Relaxed surfaces of F7Al2Sc2S2 (I4/mmm)

Miller indices refer to the conventional cell with roughly a = 3.6 Å, c = 27.7 Å. A slab's termination, or an adsorbate's site, needn't be the most stable one. Unless it was free, the lattice is the bulk crystal's, which may come from another functional.

A (001) slab (2 Al, 7 F, 2 S and 2 Sc atoms), relaxed in r2SCAN:
13
Lattice="3.6218 0 0 0 3.6218 0 0 0 26.2886" pbc="T T F"
S 0 0 7.14
Sc 1.811 1.811 7.559
F 1.811 1.811 9.552
Al 1.811 1.811 11.35
F 1.811 0 11.35
F 0 1.811 11.35
F 1.811 1.811 13.144
F 1.811 0 14.938
F 0 1.811 14.938
Al 1.811 1.811 14.939
F 1.811 1.811 16.737
Sc 1.811 1.811 18.73
S 0 0 19.148

A (110) slab (8 Al, 28 F, 8 S and 8 Sc atoms), relaxed in r2SCAN:
52
Lattice="5.122 0 0 -2.561 13.97 0 0 0 25.144" pbc="T T F"
F 0.461 1.605 7.356
F -2.1 12.365 7.356
S 2.639 5.749 8.646
S 0.078 8.221 8.646
F 0.035 3.602 8.793
F 2.596 10.368 8.793
Al 0.064 1.789 8.943
Sc 0.081 5.63 8.88
Sc 2.642 8.34 8.88
Al 2.625 12.181 8.943
F 0.005 0 9.268
F 3.64 1.885 9.792
F 1.079 12.085 9.792
F 1.208 1.923 10.271
F -1.353 12.047 10.271
F 2.629 0 11.19
Al 2.666 1.805 11.335
Sc 2.658 5.642 11.279
S 0.098 5.668 11.313
Sc 0.097 8.328 11.279
S 2.659 8.302 11.313
Al 0.105 12.165 11.335
F 2.699 3.574 11.427
F 0.138 10.396 11.427
F 4.161 1.686 12.344
F 1.6 12.284 12.344
F 1.6 1.686 12.8
F -0.961 12.284 12.8
F 0.138 3.574 13.717
F 2.699 10.396 13.717
Al 0.105 1.805 13.809
S 2.659 5.668 13.832
S 0.098 8.302 13.832
Al 2.666 12.165 13.809
Sc 0.097 5.642 13.865
Sc 2.658 8.328 13.865
F 0.068 0 13.954
F 3.769 1.923 14.873
F 1.208 12.047 14.873
F 1.079 1.885 15.352
F -1.482 12.085 15.352
F 2.566 0 15.876
Al 2.625 1.789 16.201
Al 0.064 12.181 16.201
Sc 2.642 5.63 16.265
Sc 0.081 8.34 16.265
F 2.596 3.602 16.351
F 0.035 10.368 16.351
S 0.078 5.749 16.498
S 2.639 8.221 16.498
F 3.022 1.605 17.788
F 0.461 12.365 17.788
